Relaxed structures from a DFT study of Ti(CH3CH(CH3)O)4 adsorbed on Si-terminated C54-TiSi2(111) precovered with 8.8 Si per nm²

They can include metastable forms and reference structures, such as a clean host or a free molecule. Learned potentials proposed many of the starting structures, and made any amorphous part.

A slab (C12H28O4Si80Ti33), relaxed in rev-vdW-DF2 with the first 40 atoms held:
157
Lattice="13.9682 0 0 -5.9337 13.0041 0 0 0 30" pbc="T T F"
Si 10.981 0.555 6
Si 1.509 2.181 6
Si 6.006 3.806 6
Si 10.502 5.432 6
Si 1.03 7.057 6
Si 5.526 8.683 6
Si -3.946 10.308 6
Si 0.551 11.934 6
Si 8.08 1.548 6.934
Si -1.392 3.174 6.934
Si 3.104 4.799 6.934
Si 7.601 6.425 6.934
Si -1.871 8.05 6.934
Si 2.625 9.676 6.934
Si 7.122 11.301 6.934
Si -2.35 12.927 6.934
Ti 13.449 0.798 7.256
Ti 3.977 2.423 7.256
Ti 8.473 4.049 7.256
Ti -0.999 5.674 7.256
Ti 3.498 7.3 7.256
Ti 7.994 8.925 7.256
Ti -1.478 10.551 7.256
Ti 3.019 12.176 7.256
Ti 6.051 0.165 8.19
Ti 10.548 1.791 8.19
Ti 1.076 3.416 8.19
Ti 5.572 5.042 8.19
Ti 10.068 6.667 8.19
Ti 0.597 8.293 8.19
Ti 5.093 9.918 8.19
Ti -4.379 11.544 8.19
Si 1.948 1.04 8.512
Si 6.445 2.666 8.512
Si 10.941 4.291 8.512
Si 1.469 5.917 8.512
Si 5.965 7.542 8.512
Si -3.506 9.168 8.512
Si 0.99 10.793 8.512
Si 5.486 12.419 8.512
Si 8.517 0.42 9.433
Si 3.54 3.674 9.428
Si 8.023 5.303 9.433
Si -1.41 6.959 9.412
Si 3.066 8.543 9.427
Si 7.534 10.186 9.445
Si -1.934 11.812 9.412
Si 12.982 2.076 9.454
Si 4.313 1.297 9.704
Si -0.625 4.553 9.708
Si 3.858 6.153 9.721
Si 8.317 7.802 9.657
Si -1.138 9.441 9.687
Si 3.37 11.032 9.715
Si 7.855 12.657 9.686
Si 8.832 2.927 9.756
Si 10.611 5.521 10.542
Si 10.902 0.657 10.629
Si 1.413 2.251 10.663
Si 0.951 7.137 10.672
Si 5.465 8.747 10.705
Si -4.051 10.373 10.657
Si 0.44 12.014 10.681
Si 5.915 3.895 10.753
Ti 1.354 9.646 10.948
Ti 6.816 1.495 10.964
Ti 1.863 4.743 10.998
Ti 6.379 6.381 11.041
Ti -3.106 8.01 11.007
Ti -3.627 12.865 10.975
Ti 5.852 11.259 11.101
Ti 11.313 3.163 11.159
Ti 13.392 0.851 11.864
Ti 3.813 2.517 11.947
Ti -1.058 5.783 11.907
Si 8.931 6.566 11.911
Ti 3.336 7.365 11.927
Ti 7.937 8.928 11.921
Ti -1.638 10.638 11.906
Ti 2.875 12.222 11.943
Ti 8.301 4.091 12.022
Si 3.734 9.835 12.111
Si 4.78 0.163 12.189
Si 9.22 1.676 12.193
Si -0.185 3.415 12.173
Si -0.588 8.327 12.202
Si 8.307 11.49 12.196
Si 4.333 5.066 12.252
Si 10.619 4.986 13.044
Si 5.271 12.895 13.02
Si 0.796 10.804 13.145
Si 1.875 1.05 13.181
Si 6.239 2.518 13.173
Si 1.416 5.987 13.183
Si 5.521 7.74 13.155
Si -3.624 9.215 13.197
Si 7.128 0.359 13.521
Si 2.084 3.704 13.547
Si 6.326 10.017 13.534
Si -3.288 11.803 13.544
Si 11.929 2.1 13.555
Si 1.727 8.62 13.552
Si 7.492 6.697 13.731
Si -2.554 7.122 13.652
Si 9.841 3.016 14.12
Si 4.299 11.064 14.137
Si 6.777 4.57 14.294
Si 0.226 2.27 14.379
Si 4.5 3.725 14.368
Si -0.23 7.191 14.393
Si 8.661 10.403 14.394
Si -0.866 12.012 14.351
H 2.556 1.259 15.915
H 8.918 5.257 15.857
O 7.113 4.248 15.957
H 2.152 12.354 16.231
H 9.242 0.682 16.491
H 7.128 6.848 16.62
C 8.209 4.961 16.653
Ti 5.601 2.893 16.879
C 2.807 1.358 16.99
C 2.651 12.965 17
O 6.85 1.614 17.051
O 4.062 2.016 17.052
H 9.261 3.116 17.087
H -2.238 12.387 17.079
H 1.692 3.209 17.222
C 7.672 6.21 17.332
H -3.976 12.436 17.47
H 0.755 1.734 17.559
C 8.908 4.015 17.61
H 3.271 12.301 17.621
C -3.019 12.967 17.59
C 1.742 2.207 17.673
H 8.516 6.794 17.73
H 0.112 12.128 17.718
C 7.546 0.675 17.857
H 9.78 4.529 18.042
H 6.999 5.946 18.157
O 5.592 3.987 18.305
H 8.236 3.717 18.427
H 4.021 6.098 18.536
C 0.631 12.704 18.498
H 3.155 0.018 18.663
H 8.067 1.245 18.654
H 1.957 2.306 18.748
H 2.997 4.645 18.676
H 5.814 0.236 19.095
C 3.751 5.256 19.191
H 1.167 12.002 19.154
C 4.982 4.418 19.513
H 3.965 2.547 19.909
H 5.728 5.06 20.025
H 3.306 5.66 20.112
C 4.679 3.219 20.405
H 5.598 2.655 20.618
H 4.245 3.551 21.36

A slab (C12H28O4Si80Ti33), relaxed in rev-vdW-DF2 with the first 40 atoms held:
157
Lattice="13.9682 0 0 -5.9337 13.0041 0 0 0 30" pbc="T T F"
Si 10.981 0.555 6
Si 1.509 2.181 6
Si 6.006 3.806 6
Si 10.502 5.432 6
Si 1.03 7.057 6
Si 5.526 8.683 6
Si -3.946 10.308 6
Si 0.551 11.934 6
Si 8.08 1.548 6.934
Si -1.392 3.174 6.934
Si 3.104 4.799 6.934
Si 7.601 6.425 6.934
Si -1.871 8.05 6.934
Si 2.625 9.676 6.934
Si 7.122 11.301 6.934
Si -2.35 12.927 6.934
Ti 13.449 0.798 7.256
Ti 3.977 2.423 7.256
Ti 8.473 4.049 7.256
Ti -0.999 5.674 7.256
Ti 3.498 7.3 7.256
Ti 7.994 8.925 7.256
Ti -1.478 10.551 7.256
Ti 3.019 12.176 7.256
Ti 6.051 0.165 8.19
Ti 10.548 1.791 8.19
Ti 1.076 3.416 8.19
Ti 5.572 5.042 8.19
Ti 10.068 6.667 8.19
Ti 0.597 8.293 8.19
Ti 5.093 9.918 8.19
Ti -4.379 11.544 8.19
Si 1.948 1.04 8.512
Si 6.445 2.666 8.512
Si 10.941 4.291 8.512
Si 1.469 5.917 8.512
Si 5.965 7.542 8.512
Si -3.506 9.168 8.512
Si 0.99 10.793 8.512
Si 5.486 12.419 8.512
Si 8.515 0.426 9.432
Si 12.992 2.065 9.441
Si 3.537 3.679 9.418
Si 8.032 5.291 9.431
Si -1.436 6.942 9.421
Si 3.054 8.55 9.422
Si 7.54 10.178 9.432
Si -1.933 11.808 9.416
Si 4.318 1.301 9.703
Si 8.833 2.913 9.747
Si -0.64 4.551 9.697
Si 3.851 6.157 9.71
Si 8.34 7.783 9.714
Si -1.138 9.433 9.689
Si 3.372 11.037 9.716
Si 7.861 12.663 9.695
Si 10.897 0.646 10.64
Si 10.458 5.51 10.605
Si 1.431 2.255 10.67
Si 5.898 3.892 10.722
Si 0.945 7.131 10.668
Si 5.468 8.729 10.682
Si -4.046 10.373 10.664
Si 0.454 12.012 10.678
Ti 6.82 1.501 10.974
Ti 1.868 4.747 10.985
Ti 6.361 6.367 10.987
Ti -3.104 8.01 11.018
Ti 1.354 9.64 10.952
Ti -3.624 12.864 10.983
Ti 11.331 3.157 11.086
Ti 5.863 11.238 11.077
Ti 13.384 0.864 11.888
Ti 3.831 2.508 11.946
Ti -1.076 5.768 11.897
Ti 3.337 7.359 11.922
Ti 7.901 8.959 11.946
Ti -1.641 10.626 11.912
Ti 8.305 4.105 11.989
Ti 2.892 12.217 11.977
Si 3.742 9.824 12.127
Si 4.782 0.15 12.164
Si 9.239 1.707 12.242
Si -0.162 3.415 12.16
Si 8.966 6.637 12.177
Si -0.594 8.31 12.187
Si 8.319 11.507 12.179
Si 4.35 5.064 12.257
Si 5.307 12.809 13.04
Si 10.67 4.792 13.098
Si 5.573 7.709 13.138
Si 1.845 1.049 13.201
Si 6.255 2.606 13.171
Si 1.414 5.947 13.184
Si -3.644 9.19 13.234
Si 0.81 10.808 13.151
Si 7.126 0.396 13.501
Si 11.752 2.144 13.507
Si 7.199 6.116 13.547
Si 1.708 8.605 13.528
Si 6.208 10.055 13.54
Si 2.114 3.66 13.574
Si -2.615 7.038 13.617
Si -3.291 11.806 13.568
Si 4.179 11.095 14.157
Si 0.15 2.283 14.341
Si 9.493 3.067 14.281
Si 4.523 3.833 14.326
Si -0.86 12.04 14.324
Si -0.261 7.146 14.353
Si 8.622 10.423 14.374
Si 7.228 4.089 14.795
H 9.588 0.359 15.414
H 4.091 6.655 15.425
O 3.613 11.333 15.853
H -0.53 9.513 16.238
H 5.873 12.701 16.343
C 3.705 12.758 16.337
O 3.453 8.313 16.41
C 3.998 6.989 16.477
H 6.034 7.727 16.566
H 2.042 6.08 16.696
H 1.563 12.856 16.654
C 5.043 12.952 17.02
H 5.832 6.041 17.103
C 5.374 7.042 17.12
Ti 2.917 9.868 17.052
C 8.43 0.074 17.191
H 3.401 5.052 17.212
C 3.017 6.083 17.206
H 11.084 1.005 17.308
C -0.223 9.612 17.298
O 1.165 9.961 17.281
H 8.438 1.152 17.415
H -0.827 11.691 17.428
H 0.189 7.494 17.511
H -2.083 10.525 17.904
H 5.119 12.327 17.922
H -1.461 7.976 17.968
C -0.404 8.277 18.004
C -1.005 10.742 17.952
H 2.509 12.531 18.147
H 2.88 6.419 18.247
H 5.301 7.383 18.164
O 3.726 10.17 18.615
H -0.715 10.851 19.009
H -0.095 8.355 19.058
C 3.782 10.354 20.025
H 5.86 9.737 20.084
H 1.637 10.649 20.203
H 4.015 11.424 20.192
H 4.693 8.436 20.445
H 2.181 8.975 20.491
C 4.913 9.505 20.589
C 2.431 10.035 20.65
H 5.034 9.694 21.665
H 2.456 10.228 21.732

A slab (C12H28O4Si80Ti33), relaxed in rev-vdW-DF2 with the first 40 atoms held:
157
Lattice="13.9682 0 0 -5.9337 13.0041 0 0 0 30" pbc="T T F"
Si 10.981 0.555 6
Si 1.509 2.181 6
Si 6.006 3.806 6
Si 10.502 5.432 6
Si 1.03 7.057 6
Si 5.526 8.683 6
Si -3.946 10.308 6
Si 0.551 11.934 6
Si 8.08 1.548 6.934
Si -1.392 3.174 6.934
Si 3.104 4.799 6.934
Si 7.601 6.425 6.934
Si -1.871 8.05 6.934
Si 2.625 9.676 6.934
Si 7.122 11.301 6.934
Si -2.35 12.927 6.934
Ti 13.449 0.798 7.256
Ti 3.977 2.423 7.256
Ti 8.473 4.049 7.256
Ti -0.999 5.674 7.256
Ti 3.498 7.3 7.256
Ti 7.994 8.925 7.256
Ti -1.478 10.551 7.256
Ti 3.019 12.176 7.256
Ti 6.051 0.165 8.19
Ti 10.548 1.791 8.19
Ti 1.076 3.416 8.19
Ti 5.572 5.042 8.19
Ti 10.068 6.667 8.19
Ti 0.597 8.293 8.19
Ti 5.093 9.918 8.19
Ti -4.379 11.544 8.19
Si 1.948 1.04 8.512
Si 6.445 2.666 8.512
Si 10.941 4.291 8.512
Si 1.469 5.917 8.512
Si 5.965 7.542 8.512
Si -3.506 9.168 8.512
Si 0.99 10.793 8.512
Si 5.486 12.419 8.512
Si 8.516 0.424 9.432
Si 12.991 2.065 9.442
Si 3.536 3.679 9.418
Si 8.033 5.291 9.431
Si -1.434 6.942 9.422
Si 3.053 8.551 9.422
Si 7.541 10.177 9.433
Si -1.934 11.808 9.415
Si 4.316 1.301 9.7
Si 8.833 2.913 9.746
Si -0.64 4.551 9.698
Si 3.851 6.158 9.71
Si 8.342 7.784 9.717
Si -1.136 9.434 9.691
Si 3.372 11.036 9.716
Si 7.861 12.663 9.695
Si 10.897 0.643 10.648
Si 10.458 5.51 10.603
Si 1.428 2.255 10.67
Si 5.898 3.893 10.72
Si 0.944 7.133 10.668
Si 5.471 8.726 10.681
Si -4.046 10.372 10.664
Si 0.457 12.01 10.677
Ti 6.817 1.501 10.968
Ti 1.868 4.748 10.985
Ti 6.361 6.366 10.986
Ti -3.102 8.012 11.021
Ti 1.359 9.639 10.959
Ti -3.625 12.864 10.982
Ti 11.329 3.156 11.088
Ti 5.861 11.235 11.078
Ti 13.384 0.862 11.889
Ti 3.831 2.508 11.941
Ti -1.076 5.77 11.898
Ti 3.334 7.36 11.925
Ti -1.642 10.626 11.913
Ti 8.305 4.107 11.984
Ti 7.898 8.959 11.952
Ti 2.892 12.216 11.977
Si 3.749 9.825 12.12
Si 4.78 0.15 12.153
Si 9.233 1.708 12.238
Si -0.164 3.416 12.163
Si 8.97 6.639 12.177
Si -0.588 8.314 12.194
Si 8.32 11.505 12.178
Si 4.35 5.065 12.255
Si 10.669 4.8 13.095
Si 5.564 7.708 13.142
Si 0.805 10.809 13.148
Si 5.315 12.784 13.05
Si 1.844 1.051 13.201
Si 6.255 2.607 13.164
Si 1.411 5.949 13.183
Si -3.646 9.191 13.236
Si 7.124 0.398 13.488
Si 11.747 2.129 13.505
Si 7.201 6.121 13.541
Si 6.188 10.065 13.54
Si 2.116 3.66 13.573
Si -2.612 7.041 13.621
Si 1.732 8.616 13.556
Si -3.293 11.807 13.569
Si 4.14 11.092 14.18
Si 0.147 2.283 14.339
Si 9.498 3.073 14.271
Si 4.529 3.833 14.321
Si -0.861 12.053 14.313
Si -0.258 7.15 14.353
Si 8.617 10.426 14.374
Si 7.223 4.093 14.79
H 9.634 0.407 15.347
H 5.354 7.02 15.941
O 3.561 11.407 15.87
H 3.001 5.91 15.959
H -0.693 9.619 16.144
C 3.695 12.847 16.297
H 5.857 12.704 16.38
H 7.48 0.028 16.546
O 3.237 8.415 16.798
C 10.95 0.015 17.016
C 5.273 7.158 17.031
C 8.408 0.261 17.091
C 2.992 6.04 17.052
Ti 2.705 10.075 17.124
H 8.444 1.352 17.23
C -0.413 9.743 17.209
O 0.939 10.217 17.21
H 11.092 1.079 17.261
H 5.823 8.07 17.309
H -1.189 11.763 17.34
H 1.948 6.142 17.381
C 3.812 7.26 17.436
H 0.181 7.671 17.424
H 3.418 5.134 17.507
H 5.747 6.296 17.522
H -2.36 10.492 17.761
C -1.306 10.796 17.848
H -1.512 8 17.855
C -0.487 8.396 17.91
H 5.037 12.434 17.948
H 2.445 12.795 18.086
H 3.743 7.432 18.528
O 3.397 10.472 18.721
H -1.062 10.917 18.915
H -0.206 8.497 18.97
H 1.249 11.408 20.006
C 3.333 10.798 20.105
H 3.709 11.836 20.198
H 1.502 9.717 20.51
H 5.277 9.906 20.46
C 1.893 10.742 20.596
H 3.896 8.827 20.8
C 4.26 9.863 20.872
H 1.839 11.048 21.651
H 4.298 10.147 21.933

A slab (C12H28O4Si80Ti33), relaxed in rev-vdW-DF2 with the first 40 atoms held:
157
Lattice="13.9682 0 0 -5.9337 13.0041 0 0 0 30" pbc="T T F"
Si 10.981 0.555 6
Si 1.509 2.181 6
Si 6.006 3.806 6
Si 10.502 5.432 6
Si 1.03 7.057 6
Si 5.526 8.683 6
Si -3.946 10.308 6
Si 0.551 11.934 6
Si 8.08 1.548 6.934
Si -1.392 3.174 6.934
Si 3.104 4.799 6.934
Si 7.601 6.425 6.934
Si -1.871 8.05 6.934
Si 2.625 9.676 6.934
Si 7.122 11.301 6.934
Si -2.35 12.927 6.934
Ti 13.449 0.798 7.256
Ti 3.977 2.423 7.256
Ti 8.473 4.049 7.256
Ti -0.999 5.674 7.256
Ti 3.498 7.3 7.256
Ti 7.994 8.925 7.256
Ti -1.478 10.551 7.256
Ti 3.019 12.176 7.256
Ti 6.051 0.165 8.19
Ti 10.548 1.791 8.19
Ti 1.076 3.416 8.19
Ti 5.572 5.042 8.19
Ti 10.068 6.667 8.19
Ti 0.597 8.293 8.19
Ti 5.093 9.918 8.19
Ti -4.379 11.544 8.19
Si 1.948 1.04 8.512
Si 6.445 2.666 8.512
Si 10.941 4.291 8.512
Si 1.469 5.917 8.512
Si 5.965 7.542 8.512
Si -3.506 9.168 8.512
Si 0.99 10.793 8.512
Si 5.486 12.419 8.512
Si 8.515 0.425 9.432
Si 12.992 2.065 9.441
Si 3.537 3.679 9.418
Si 8.032 5.291 9.431
Si -1.434 6.942 9.422
Si 3.053 8.55 9.423
Si 7.541 10.178 9.432
Si -1.934 11.808 9.416
Si 4.317 1.3 9.702
Si 8.832 2.913 9.745
Si -0.641 4.551 9.697
Si 3.852 6.157 9.711
Si 8.341 7.784 9.714
Si -1.136 9.433 9.69
Si 3.372 11.036 9.717
Si 7.861 12.663 9.694
Si 10.897 0.645 10.642
Si 10.457 5.511 10.602
Si 1.429 2.255 10.67
Si 5.896 3.892 10.722
Si 0.944 7.133 10.669
Si 5.471 8.727 10.682
Si -4.047 10.373 10.663
Si 0.455 12.01 10.679
Ti 6.817 1.5 10.97
Ti 1.867 4.748 10.984
Ti 6.362 6.366 10.991
Ti -3.104 8.011 11.018
Ti 1.358 9.639 10.958
Ti -3.624 12.864 10.982
Ti 11.329 3.157 11.086
Ti 5.864 11.236 11.075
Ti 13.385 0.864 11.886
Ti 3.83 2.508 11.944
Ti -1.079 5.77 11.897
Ti 3.337 7.359 11.925
Ti 7.901 8.96 11.946
Ti -1.643 10.625 11.912
Ti 8.304 4.104 11.985
Ti 2.894 12.214 11.978
Si 3.748 9.824 12.125
Si 4.779 0.148 12.162
Si 9.233 1.705 12.237
Si -0.164 3.417 12.161
Si 8.965 6.637 12.178
Si -0.591 8.314 12.194
Si 8.319 11.507 12.18
Si 4.349 5.064 12.26
Si 5.315 12.806 13.039
Si 10.668 4.803 13.093
Si 5.573 7.706 13.145
Si 1.844 1.05 13.201
Si 6.254 2.604 13.168
Si 1.406 5.952 13.18
Si -3.647 9.191 13.233
Si 0.803 10.804 13.15
Si 7.116 0.391 13.487
Si 11.757 2.141 13.505
Si 1.726 8.611 13.548
Si 6.21 10.052 13.544
Si 2.112 3.664 13.569
Si 7.201 6.114 13.553
Si -2.612 7.045 13.617
Si -3.292 11.807 13.567
Si 4.185 11.097 14.159
Si 0.151 2.285 14.341
Si 9.509 3.069 14.267
Si 4.52 3.824 14.325
Si -0.863 12.037 14.328
Si -0.263 7.155 14.358
Si 8.622 10.424 14.377
Si 7.242 4.077 14.785
H 9.454 0.35 15.336
H 3.995 6.674 15.391
O 3.645 11.346 15.854
H -0.473 9.578 16.345
C 3.614 12.795 16.285
H 5.783 12.867 16.345
C 3.928 6.905 16.472
H 1.809 6.456 16.55
O 3.724 8.323 16.555
H 1.469 12.747 16.581
H 6.079 7.107 16.689
C 10.852 0.136 16.969
H 2.874 5.093 16.967
H 5.444 5.481 17.032
C 8.313 0.039 17.122
H 10.888 1.224 17.134
C 2.736 6.179 17.073
C 5.245 6.557 17.149
Ti 3.045 9.859 17.083
H 8.243 1.119 17.325
O 1.292 9.853 17.33
C -0.121 9.656 17.393
H -0.537 11.786 17.498
H 0.043 7.505 17.615
H 6.171 9.374 17.611
H 4.996 12.635 17.941
H 2.634 6.422 18.143
C -0.422 8.358 18.126
H -1.855 10.744 18.078
C -0.762 10.867 18.057
H 2.424 12.517 18.089
H 5.202 6.794 18.223
H -1.509 8.188 18.151
H 6.524 10.961 18.345
C 6.277 9.912 18.563
O 3.866 10.255 18.636
H 7.121 9.469 19.112
H -0.398 10.974 19.09
H -0.048 8.406 19.16
C 5.002 9.816 19.395
H 4.821 8.756 19.657
H 5.23 11.703 20.431
C 5.071 10.641 20.672
H 4.138 10.55 21.244
H 5.905 10.3 21.301
